Relaxed structures from a DFT study of Ta at the coincidence interface of Ru(0001) with Si-terminated 3C-SiC(111)

They can include metastable forms and reference structures, such as a clean host or a free molecule. Learned potentials proposed many of the starting structures, and made any amorphous part.

A periodic cell (C36Ru83Si36Ta), relaxed in r2SCAN with the first 30 atoms held:
156
Lattice="8.1126 4.6838 0 -8.1126 4.6838 0 0 0 25.0647" pbc="T T T"
Si 0.049 0.054 21.236
Si -2.673 1.611 21.236
Si 2.736 1.611 21.236
Si -5.365 3.158 21.236
Si 0.044 3.159 21.236
Si 5.453 3.158 21.236
Si -2.655 4.737 21.236
Si 2.754 4.737 21.236
Si 0.032 6.295 21.236
C 0.943 1.608 21.711
C -1.761 6.291 21.711
C 3.647 6.291 21.711
C -1.761 3.169 21.886
C 3.648 3.169 21.886
C -4.466 4.73 21.921
C 0.943 4.73 21.921
C 6.351 4.73 21.921
C 0.943 7.853 21.886
Ru -1.768 1.61 23.75
Ru 0.943 1.608 23.803
Ru -5.817 3.943 23.75
Ru -0.408 3.943 23.75
Ru 5 3.943 23.75
Ru -3.108 3.953 23.75
Ru 2.301 3.953 23.75
Ru -4.472 6.295 23.75
Ru -1.761 6.291 23.803
Ru 0.937 6.294 23.75
Ru 3.647 6.291 23.803
Ru -0.404 8.637 23.75
Ru -3.104 2.396 0.766
Ru -0.418 2.392 0.765
Ru 2.303 2.396 0.764
Ru -7.167 4.721 0.765
Ru -4.465 4.732 0.772
Ru -1.758 4.72 0.767
Ru 0.943 4.731 0.772
Ru 3.65 4.72 0.766
Ru 6.352 4.731 0.771
Ru -3.123 7.076 0.766
Ru -0.4 7.08 0.766
Ru 2.285 7.076 0.766
Ru -1.761 1.606 2.888
Ru 0.944 1.608 2.921
Ru -0.407 3.95 2.891
Ru 5.001 3.949 2.89
Ru -5.815 3.951 2.889
Ru -3.113 3.953 2.889
Ru 2.294 3.952 2.888
Ru -4.467 6.29 2.89
Ru -1.76 6.292 2.904
Ru 0.942 6.291 2.89
Ru 3.647 6.292 2.904
Ru -0.41 8.638 2.889
Ru -3.113 2.391 5.027
Ru -0.413 2.392 5.03
Ru 2.299 2.391 5.03
Ru -7.171 4.726 5.03
Ru -1.764 4.73 5.03
Ru 3.648 4.73 5.028
Ru -3.113 7.076 5.03
Ru -0.407 7.072 5.03
Ru 2.294 7.073 5.028
Ru -4.466 4.731 5.052
Ru 0.942 4.731 5.052
Ru 6.352 4.731 5.051
Ru -1.76 1.608 7.165
Ru 0.944 1.61 7.184
Ru -3.112 3.946 7.182
Ru -5.813 3.954 7.165
Ru -0.41 3.96 7.167
Ru 2.294 3.952 7.165
Ru 4.997 3.955 7.183
Ru -4.455 6.293 7.166
Ru -1.76 6.293 7.179
Ru 0.949 6.297 7.182
Ru 3.648 6.293 7.178
Ru -0.413 8.627 7.167
Ru -3.123 2.388 9.284
Ru -0.397 2.389 9.269
Ru 2.289 2.381 9.268
Ru -7.174 4.743 9.269
Ru -4.471 4.743 9.296
Ru -1.769 4.739 9.298
Ru 0.939 4.721 9.296
Ru 3.651 4.743 9.285
Ru 6.366 4.734 9.296
Ru -3.103 7.078 9.298
Ru -0.411 7.064 9.297
Ru 2.303 7.067 9.285
Ru -1.826 1.609 11.344
Ru -5.783 3.898 11.344
Ru 2.326 4.007 11.345
Ru -0.383 3.915 11.361
Ru 5.024 3.916 11.354
Ru -3.093 3.99 11.354
Ru -4.508 6.292 11.361
Ru 0.901 6.292 11.354
Ru -0.391 8.673 11.361
Ru -1.762 6.294 11.475
Ru 3.646 6.293 11.496
Ta 0.941 1.607 11.693
Si -2.6 1.602 13.667
Si -5.397 3.224 13.667
Si 5.423 3.221 13.668
Si -0.015 3.273 13.69
Si -2.697 4.679 13.668
Si 2.71 4.675 13.667
Si -5.248 6.285 13.69
Si 0.1 6.285 13.668
Si -0.023 9.311 13.69
C 0.942 1.606 14.152
C -1.762 6.29 14.213
C 3.646 6.29 14.21
C -1.772 3.171 14.384
C 3.655 3.174 14.384
C -4.46 4.721 14.394
C 0.946 4.738 14.394
C 6.34 4.727 14.394
C 0.943 7.84 14.384
Si 0.942 1.607 16.151
Si -1.767 3.17 16.239
Si 3.651 3.17 16.239
Si -4.463 4.726 16.244
Si 0.944 4.734 16.244
Si 6.346 4.728 16.244
Si -1.762 6.29 16.174
Si 3.646 6.29 16.173
Si 0.942 7.846 16.239
C -0.843 1.608 16.824
C -3.572 3.153 16.839
C 1.837 3.152 16.824
C -6.279 4.743 16.824
C -0.869 4.742 16.835
C 4.538 4.743 16.839
C -3.55 6.291 16.835
C 1.861 6.292 16.839
C -0.867 7.838 16.836
Si -0.847 1.608 18.718
Si -3.569 3.158 18.725
Si 1.838 3.156 18.718
Si -6.276 4.74 18.718
Si -0.866 4.739 18.724
Si 4.542 4.739 18.725
Si -3.553 6.291 18.724
Si 1.856 6.292 18.725
Si -0.865 7.842 18.724
C 0.03 0.031 19.336
C -2.642 1.605 19.337
C 2.764 1.605 19.336
C -5.376 3.188 19.337
C 0.034 3.186 19.336
C 5.442 3.186 19.339
C -2.675 4.714 19.339
C 2.733 4.713 19.337
C 0.061 6.289 19.339

A periodic cell (C36Ru83Si36Ta), relaxed in r2SCAN with the first 30 atoms held:
156
Lattice="8.1126 4.6838 0 -8.1126 4.6838 0 0 0 25.0647" pbc="T T T"
Si 0.049 0.054 21.236
Si -2.673 1.611 21.236
Si 2.736 1.611 21.236
Si -5.365 3.158 21.236
Si 0.044 3.159 21.236
Si 5.453 3.158 21.236
Si -2.655 4.737 21.236
Si 2.754 4.737 21.236
Si 0.032 6.295 21.236
C 0.943 1.608 21.711
C -1.761 6.291 21.711
C 3.647 6.291 21.711
C -1.761 3.169 21.886
C 3.648 3.169 21.886
C -4.466 4.73 21.921
C 0.943 4.73 21.921
C 6.351 4.73 21.921
C 0.943 7.853 21.886
Ru -1.768 1.61 23.75
Ru 0.943 1.608 23.803
Ru -5.817 3.943 23.75
Ru -0.408 3.943 23.75
Ru 5 3.943 23.75
Ru -3.108 3.953 23.75
Ru 2.301 3.953 23.75
Ru -4.472 6.295 23.75
Ru -1.761 6.291 23.803
Ru 0.937 6.294 23.75
Ru 3.647 6.291 23.803
Ru -0.404 8.637 23.75
Ru -3.103 2.396 0.766
Ru -0.419 2.392 0.772
Ru 2.305 2.396 0.765
Ru -7.166 4.719 0.766
Ru -4.463 4.73 0.77
Ru -1.759 4.718 0.767
Ru 0.946 4.729 0.771
Ru 3.651 4.718 0.767
Ru 6.354 4.73 0.771
Ru -3.122 7.076 0.768
Ru -0.398 7.08 0.765
Ru 2.286 7.075 0.767
Ru -1.759 1.606 2.897
Ru 0.946 1.607 2.911
Ru -5.813 3.947 2.89
Ru -0.406 3.948 2.898
Ru 5.002 3.947 2.891
Ru -3.11 3.95 2.894
Ru 2.297 3.95 2.894
Ru -4.462 6.29 2.89
Ru -1.759 6.292 2.904
Ru 0.945 6.292 2.89
Ru 3.649 6.291 2.905
Ru -0.406 8.636 2.896
Ru -3.115 2.395 5.024
Ru 2.309 2.395 5.024
Ru -7.169 4.714 5.024
Ru -1.769 4.728 5.025
Ru 0.956 4.732 5.038
Ru 3.648 4.725 5.034
Ru 6.357 4.717 5.037
Ru -3.113 7.073 5.034
Ru -0.403 7.072 5.033
Ru 2.297 7.073 5.033
Ru -0.407 2.388 5.055
Ru -4.462 4.728 5.051
Ru -1.765 1.604 7.151
Ru 0.961 1.601 7.154
Ru -3.105 3.935 7.184
Ru 2.298 3.938 7.186
Ru -5.816 3.952 7.18
Ru -0.408 3.967 7.157
Ru 4.997 3.955 7.181
Ru -4.456 6.294 7.179
Ru -1.755 6.292 7.183
Ru 0.954 6.296 7.182
Ru 3.656 6.29 7.188
Ru -0.402 8.629 7.185
Ru -3.117 2.38 9.318
Ru 2.314 2.382 9.308
Ru -7.172 4.718 9.309
Ru -4.461 4.729 9.289
Ru -1.781 4.742 9.304
Ru 0.964 4.739 9.296
Ru 3.643 4.736 9.301
Ru 6.357 4.714 9.292
Ru -3.104 7.074 9.298
Ru -0.408 7.058 9.298
Ru 2.311 7.076 9.301
Ta -0.393 2.398 9.362
Ru -1.807 1.563 11.419
Ru -5.783 3.924 11.356
Ru 5.017 3.915 11.355
Ru -3.091 3.976 11.371
Ru -0.386 3.964 11.415
Ru 2.305 3.98 11.364
Ru -4.481 6.277 11.361
Ru 0.912 6.296 11.36
Ru -0.394 8.664 11.361
Ru -1.762 6.292 11.477
Ru 3.641 6.287 11.502
Ru 0.964 1.586 11.589
Si 0.002 0.001 13.671
Si -2.624 1.618 13.703
Si -5.396 3.223 13.669
Si 0.011 3.215 13.682
Si 5.42 3.22 13.667
Si -2.695 4.685 13.672
Si 2.704 4.681 13.669
Si -5.309 6.287 13.668
Si 0.094 6.289 13.669
C 0.942 1.606 14.216
C -1.764 6.295 14.216
C 3.636 6.293 14.22
C -1.766 3.173 14.381
C 3.643 3.17 14.365
C -4.467 4.73 14.378
C 0.937 4.732 14.381
C 6.342 4.734 14.376
C 0.938 7.855 14.364
Si 0.941 1.608 16.174
Si -1.765 3.172 16.24
Si 3.644 3.169 16.228
Si -4.468 4.731 16.235
Si 0.938 4.732 16.237
Si 6.347 4.733 16.237
Si -1.764 6.293 16.173
Si 3.64 6.292 16.178
Si 0.94 7.854 16.229
C -0.848 1.61 16.831
C -3.575 3.157 16.834
C 1.835 3.157 16.829
C -6.279 4.743 16.83
C -0.871 4.745 16.834
C 4.536 4.743 16.83
C -3.553 6.294 16.83
C 1.853 6.294 16.832
C -0.869 7.843 16.829
Si -0.851 1.609 18.722
Si -3.571 3.161 18.723
Si 1.838 3.16 18.72
Si -6.276 4.739 18.721
Si -0.868 4.74 18.723
Si 4.541 4.739 18.721
Si -3.556 6.293 18.721
Si 1.852 6.293 18.722
Si -0.866 7.845 18.721
C 0.029 0.032 19.336
C -2.645 1.606 19.336
C 2.763 1.606 19.336
C -5.376 3.187 19.337
C 0.033 3.188 19.336
C 5.441 3.187 19.336
C -2.676 4.716 19.337
C 2.732 4.716 19.336
C 0.058 6.291 19.337

A periodic cell (C36Ru83Si36Ta), relaxed in r2SCAN with the first 30 atoms held:
156
Lattice="8.1126 4.6838 0 -8.1126 4.6838 0 0 0 25.0647" pbc="T T T"
Si 0.049 0.054 21.236
Si -2.673 1.611 21.236
Si 2.736 1.611 21.236
Si -5.365 3.158 21.236
Si 0.044 3.159 21.236
Si 5.453 3.158 21.236
Si -2.655 4.737 21.236
Si 2.754 4.737 21.236
Si 0.032 6.295 21.236
C 0.943 1.608 21.711
C -1.761 6.291 21.711
C 3.647 6.291 21.711
C -1.761 3.169 21.886
C 3.648 3.169 21.886
C -4.466 4.73 21.921
C 0.943 4.73 21.921
C 6.351 4.73 21.921
C 0.943 7.853 21.886
Ru -1.768 1.61 23.75
Ru 0.943 1.608 23.803
Ru -5.817 3.943 23.75
Ru -0.408 3.943 23.75
Ru 5 3.943 23.75
Ru -3.108 3.953 23.75
Ru 2.301 3.953 23.75
Ru -4.472 6.295 23.75
Ru -1.761 6.291 23.803
Ru 0.937 6.294 23.75
Ru 3.647 6.291 23.803
Ru -0.404 8.637 23.75
Ru -3.106 2.396 0.764
Ru -0.419 2.392 0.766
Ru 2.304 2.395 0.765
Ru -7.166 4.72 0.765
Ru -4.465 4.731 0.778
Ru -1.759 4.72 0.766
Ru 0.944 4.731 0.773
Ru 3.649 4.72 0.767
Ru 6.352 4.731 0.773
Ru -3.123 7.075 0.765
Ru -0.4 7.079 0.765
Ru 2.286 7.076 0.765
Ru -1.761 1.605 2.888
Ru 0.944 1.607 2.912
Ru -5.816 3.949 2.898
Ru -0.406 3.949 2.891
Ru -3.114 3.951 2.896
Ru 2.294 3.953 2.889
Ru 5.002 3.95 2.889
Ru -4.465 6.29 2.897
Ru -1.762 6.29 2.912
Ru 0.942 6.289 2.89
Ru 3.647 6.293 2.913
Ru -0.411 8.636 2.888
Ru -3.112 2.38 5.023
Ru -0.411 2.39 5.034
Ru 2.289 2.392 5.024
Ru -7.179 4.732 5.023
Ru -1.756 4.731 5.024
Ru 3.644 4.727 5.035
Ru 6.35 4.729 5.049
Ru -3.109 7.077 5.023
Ru -0.407 7.071 5.034
Ru 2.292 7.065 5.024
Ru -4.466 4.73 5.07
Ru 0.942 4.73 5.051
Ru -1.75 1.61 7.177
Ru 0.949 1.608 7.188
Ru -5.833 3.948 7.152
Ru -3.103 3.936 7.152
Ru 2.296 3.943 7.184
Ru -0.413 3.952 7.184
Ru 4.993 3.957 7.178
Ru -4.458 6.307 7.152
Ru -1.764 6.287 7.188
Ru 0.948 6.295 7.184
Ru 3.644 6.296 7.188
Ru -0.412 8.623 7.177
Ru -3.113 2.357 9.296
Ru -0.399 2.39 9.298
Ru 2.281 2.385 9.312
Ru -7.198 4.745 9.296
Ru -1.757 4.742 9.313
Ru 0.944 4.731 9.296
Ru 3.639 4.738 9.298
Ru 6.352 4.731 9.293
Ru -3.087 7.089 9.297
Ru -0.413 7.061 9.298
Ru 2.304 7.061 9.313
Ta -4.466 4.73 9.385
Ru -1.79 1.597 11.357
Ru -5.834 3.913 11.415
Ru -0.377 3.918 11.358
Ru 5.025 3.932 11.357
Ru -3.071 3.952 11.415
Ru 2.308 3.991 11.359
Ru -4.489 6.327 11.415
Ru 0.9 6.281 11.359
Ru -0.405 8.664 11.357
Ru 0.958 1.606 11.507
Ru -1.77 6.278 11.505
Ru 3.64 6.305 11.508
Si -2.608 1.599 13.668
Si -5.367 3.21 13.691
Si 0.017 3.22 13.671
Si 5.428 3.22 13.668
Si -8.107 4.686 13.668
Si -2.7 4.709 13.69
Si 2.712 4.684 13.671
Si -5.331 6.27 13.69
Si 0.096 6.285 13.671
C 0.931 1.606 14.23
C -1.758 6.301 14.23
C 3.653 6.282 14.229
C -1.765 3.175 14.356
C 3.642 3.162 14.356
C -4.466 4.73 14.4
C 0.942 4.73 14.378
C 6.35 4.73 14.379
C 0.95 7.852 14.355
Si 0.938 1.608 16.179
Si -1.764 3.171 16.227
Si 3.646 3.166 16.227
Si -4.466 4.73 16.25
Si 0.942 4.73 16.235
Si 6.351 4.73 16.235
Si -1.759 6.295 16.179
Si 3.649 6.287 16.179
Si 0.945 7.853 16.226
C -0.85 1.611 16.831
C -3.57 3.154 16.834
C 1.838 3.155 16.83
C -6.279 4.742 16.835
C -0.869 4.742 16.83
C 4.54 4.737 16.831
C -3.549 6.294 16.834
C 1.858 6.293 16.83
C -0.863 7.842 16.831
Si -0.852 1.609 18.722
Si -3.568 3.159 18.723
Si 1.84 3.16 18.721
Si -6.276 4.738 18.724
Si -0.866 4.738 18.721
Si 4.543 4.736 18.722
Si -3.554 6.293 18.723
Si 1.854 6.292 18.721
Si -0.863 7.845 18.721
C 0.029 0.033 19.337
C -2.645 1.604 19.337
C 2.764 1.605 19.337
C -5.374 3.186 19.337
C 0.034 3.187 19.336
C 5.444 3.186 19.337
C -2.674 4.715 19.337
C 2.734 4.715 19.336
C 0.06 6.289 19.336

A slab (C36Ru83Si36Ta, net moment 8.7 μB), relaxed in r2SCAN with the first 30 atoms held:
156
Lattice="8.1126 4.6838 0 -8.1126 4.6838 0 0 0 35.72" pbc="T T F"
Si 0.049 0.054 14.022
Si -2.673 1.611 14.022
Si 2.736 1.611 14.022
Si -5.365 3.158 14.022
Si 0.044 3.159 14.022
Si 5.453 3.158 14.022
Si -2.655 4.737 14.022
Si 2.754 4.737 14.022
Si 0.032 6.295 14.022
C 0.943 1.608 14.496
C -1.761 6.291 14.496
C 3.647 6.291 14.496
C -1.761 3.169 14.671
C 3.648 3.169 14.671
C -4.466 4.73 14.707
C 0.943 4.73 14.707
C 6.351 4.73 14.707
C 0.943 7.853 14.671
Ru -1.768 1.61 16.535
Ru -5.817 3.943 16.535
Ru -0.408 3.943 16.535
Ru 5 3.943 16.535
Ru -3.108 3.953 16.535
Ru 2.301 3.953 16.535
Ru -4.472 6.295 16.535
Ru 0.937 6.294 16.535
Ru -0.404 8.637 16.535
Ru 0.943 1.608 16.589
Ru -1.761 6.291 16.589
Ru 3.647 6.291 16.589
Si 0.041 0.045 6.496
Si -2.661 1.607 6.496
Si 2.747 1.607 6.496
Si -5.367 3.17 6.496
Si 0.041 3.17 6.496
Si 5.45 3.17 6.496
Si -2.663 4.729 6.496
Si 2.745 4.729 6.496
Si 0.043 6.291 6.496
C 0.943 1.608 7.087
C -1.761 3.169 7.092
C 3.647 3.169 7.092
C -4.465 4.73 7.093
C 0.943 4.73 7.093
C 6.352 4.73 7.093
C -1.761 6.292 7.087
C 3.647 6.291 7.087
C 0.943 7.853 7.092
Si 0.943 1.608 8.991
Si -1.761 3.169 8.998
Si 3.647 3.169 8.998
Si -4.465 4.73 8.999
Si 0.943 4.73 8.999
Si 6.352 4.73 8.999
Si -1.761 6.291 8.992
Si 3.647 6.291 8.992
Si 0.943 7.853 8.998
C -0.856 1.608 9.605
C -3.565 3.165 9.605
C 1.843 3.165 9.605
C -6.27 4.733 9.605
C -0.862 4.733 9.606
C 4.546 4.733 9.606
C -3.56 6.292 9.606
C 1.849 6.292 9.605
C -0.861 7.849 9.605
Si -0.856 1.608 11.505
Si -3.565 3.166 11.505
Si 1.843 3.166 11.505
Si -6.27 4.733 11.506
Si -0.862 4.733 11.506
Si 4.547 4.733 11.506
Si -3.56 6.292 11.506
Si 1.848 6.292 11.506
Si -0.861 7.849 11.506
C 0.032 0.034 12.114
C -2.647 1.605 12.114
C 2.761 1.605 12.114
C -5.372 3.183 12.114
C 0.036 3.183 12.114
C 5.444 3.183 12.114
C -2.672 4.718 12.114
C 2.736 4.718 12.114
C 0.057 6.289 12.114
Ru -3.104 2.396 18.618
Ru -0.418 2.392 18.617
Ru 2.304 2.395 18.617
Ru -7.167 4.72 18.617
Ru -4.465 4.731 18.62
Ru -1.758 4.719 18.618
Ru 0.943 4.731 18.62
Ru 3.65 4.719 18.618
Ru 6.352 4.731 18.62
Ru -3.123 7.077 18.618
Ru -0.399 7.08 18.618
Ru 2.285 7.077 18.618
Ru -1.759 1.606 20.745
Ru -0.408 3.95 20.746
Ru 2.294 3.95 20.745
Ru 4.999 3.95 20.745
Ru -5.817 3.951 20.746
Ru -3.114 3.95 20.744
Ru -4.465 6.29 20.746
Ru 0.944 6.291 20.744
Ru -0.41 8.636 20.745
Ru 0.943 1.608 20.774
Ru -1.761 6.291 20.759
Ru 3.647 6.292 20.759
Ru -3.112 2.389 22.888
Ru -0.412 2.39 22.892
Ru 2.297 2.39 22.891
Ru -7.17 4.727 22.892
Ru -4.466 4.73 22.902
Ru -1.762 4.728 22.888
Ru 0.943 4.73 22.902
Ru 3.647 4.729 22.889
Ru 6.351 4.73 22.901
Ru -3.115 7.073 22.889
Ru -0.408 7.073 22.888
Ru 2.293 7.074 22.888
Ru -1.762 1.602 25.019
Ru 0.944 1.608 25.042
Ru -5.81 3.952 25.019
Ru -3.113 3.95 25.03
Ru -0.403 3.955 25.019
Ru 2.291 3.955 25.019
Ru 5.001 3.95 25.031
Ru -4.463 6.285 25.019
Ru -1.761 6.292 25.025
Ru 0.944 6.292 25.03
Ru 3.647 6.292 25.025
Ru -0.415 8.636 25.019
Ru -3.113 2.394 27.157
Ru -0.403 2.389 27.167
Ru 2.296 2.389 27.167
Ru -7.166 4.735 27.168
Ru -4.466 4.735 27.182
Ru -1.762 4.733 27.157
Ru 0.946 4.728 27.182
Ru 3.656 4.733 27.157
Ru 6.359 4.735 27.181
Ru -3.106 7.079 27.157
Ru -0.404 7.07 27.157
Ru 2.297 7.071 27.157
Ru -1.795 1.602 29.224
Ru -5.789 3.926 29.224
Ru -3.106 3.95 29.212
Ru -0.416 3.987 29.224
Ru 2.311 3.987 29.224
Ru 4.999 3.95 29.212
Ru -4.424 6.286 29.224
Ru -1.759 6.294 29.221
Ru 0.948 6.298 29.212
Ru 3.65 6.293 29.221
Ru -0.432 8.606 29.224
Ta 0.946 1.61 29.314

A slab (C36Ru83Si36Ta, net moment 8.7 μB), relaxed in r2SCAN with the first 30 atoms held:
156
Lattice="8.1126 4.6838 0 -8.1126 4.6838 0 0 0 35.72" pbc="T T F"
Si 0.049 0.054 14.022
Si -2.673 1.611 14.022
Si 2.736 1.611 14.022
Si -5.365 3.158 14.022
Si 0.044 3.159 14.022
Si 5.453 3.158 14.022
Si -2.655 4.737 14.022
Si 2.754 4.737 14.022
Si 0.032 6.295 14.022
C 0.943 1.608 14.496
C -1.761 6.291 14.496
C 3.647 6.291 14.496
C -1.761 3.169 14.671
C 3.648 3.169 14.671
C -4.466 4.73 14.707
C 0.943 4.73 14.707
C 6.351 4.73 14.707
C 0.943 7.853 14.671
Ru -1.768 1.61 16.535
Ru -5.817 3.943 16.535
Ru -0.408 3.943 16.535
Ru 5 3.943 16.535
Ru -3.108 3.953 16.535
Ru 2.301 3.953 16.535
Ru -4.472 6.295 16.535
Ru 0.937 6.294 16.535
Ru -0.404 8.637 16.535
Ru 0.943 1.608 16.589
Ru -1.761 6.291 16.589
Ru 3.647 6.291 16.589
Si 0.041 0.046 6.496
Si -2.661 1.608 6.496
Si 2.747 1.608 6.496
Si -5.367 3.17 6.496
Si 0.041 3.17 6.496
Si 5.45 3.17 6.496
Si -2.663 4.73 6.496
Si 2.745 4.729 6.496
Si 0.043 6.292 6.496
C 0.943 1.608 7.087
C -1.761 3.169 7.092
C 3.647 3.169 7.092
C -4.465 4.73 7.093
C 0.943 4.73 7.093
C 6.352 4.73 7.093
C -1.761 6.292 7.087
C 3.647 6.292 7.087
C 0.943 7.853 7.092
Si 0.943 1.608 8.992
Si -1.761 3.169 8.998
Si 3.647 3.169 8.998
Si -4.465 4.73 8.999
Si 0.943 4.73 8.999
Si 6.351 4.73 8.999
Si -1.761 6.292 8.992
Si 3.647 6.292 8.992
Si 0.943 7.853 8.998
C -0.856 1.609 9.606
C -3.565 3.165 9.605
C 1.843 3.165 9.605
C -6.271 4.734 9.606
C -0.862 4.734 9.606
C 4.546 4.734 9.606
C -3.56 6.292 9.606
C 1.849 6.292 9.606
C -0.861 7.849 9.606
Si -0.856 1.608 11.506
Si -3.565 3.166 11.506
Si 1.843 3.166 11.506
Si -6.27 4.733 11.506
Si -0.862 4.733 11.506
Si 4.547 4.733 11.506
Si -3.56 6.292 11.506
Si 1.848 6.292 11.506
Si -0.861 7.85 11.506
C 0.032 0.034 12.114
C -2.647 1.606 12.114
C 2.761 1.606 12.114
C -5.372 3.184 12.114
C 0.036 3.184 12.114
C 5.444 3.184 12.114
C -2.672 4.718 12.114
C 2.736 4.718 12.114
C 0.057 6.29 12.114
Ru -3.106 2.396 18.617
Ru -0.421 2.392 18.622
Ru 2.303 2.396 18.617
Ru -7.169 4.718 18.617
Ru -4.466 4.729 18.619
Ru -1.761 4.717 18.618
Ru 0.943 4.728 18.62
Ru 3.647 4.717 18.618
Ru 6.352 4.729 18.62
Ru -3.125 7.075 18.619
Ru -0.401 7.08 18.617
Ru 2.283 7.075 18.619
Ru -5.821 3.946 20.745
Ru 4.993 3.946 20.745
Ru -4.466 6.289 20.744
Ru 0.941 6.291 20.744
Ru -1.764 1.606 20.751
Ru 0.938 1.606 20.764
Ru -3.116 3.947 20.752
Ru -0.414 3.947 20.751
Ru 2.291 3.946 20.752
Ru -1.766 6.291 20.757
Ru 3.641 6.289 20.757
Ru -0.412 8.632 20.752
Ru -3.125 2.391 22.883
Ru -0.418 2.385 22.914
Ru 2.299 2.39 22.884
Ru -7.177 4.715 22.884
Ru -4.472 4.726 22.897
Ru -1.776 4.727 22.883
Ru 0.944 4.729 22.889
Ru 3.641 4.724 22.892
Ru 6.346 4.717 22.889
Ru -3.123 7.069 22.892
Ru -0.413 7.069 22.892
Ru 2.286 7.07 22.892
Ru -1.785 1.595 25.004
Ru 0.951 1.595 25.005
Ru -5.824 3.946 25.032
Ru -3.115 3.943 25.032
Ru 2.286 3.943 25.032
Ru 4.992 3.946 25.032
Ru -0.417 3.964 25.006
Ru -4.473 6.287 25.032
Ru -1.767 6.287 25.031
Ru 0.934 6.287 25.032
Ru 3.641 6.286 25.031
Ru -0.414 8.634 25.032
Ru -3.141 2.394 27.18
Ta -0.416 2.384 27.223
Ru 2.31 2.394 27.18
Ru -7.173 4.703 27.181
Ru -4.47 4.726 27.175
Ru -1.787 4.74 27.181
Ru 0.956 4.74 27.183
Ru 3.641 4.726 27.174
Ru 6.344 4.703 27.183
Ru -3.119 7.068 27.179
Ru -0.415 7.068 27.172
Ru 2.289 7.068 27.179
Ru -5.819 3.943 29.222
Ru -3.121 3.945 29.224
Ru 2.289 3.945 29.222
Ru 4.988 3.943 29.223
Ru -4.466 6.285 29.222
Ru -1.767 6.292 29.224
Ru 0.937 6.294 29.222
Ru 3.636 6.285 29.224
Ru -0.416 8.627 29.223
Ru -1.798 1.586 29.264
Ru 0.967 1.586 29.266
Ru -0.416 3.981 29.265
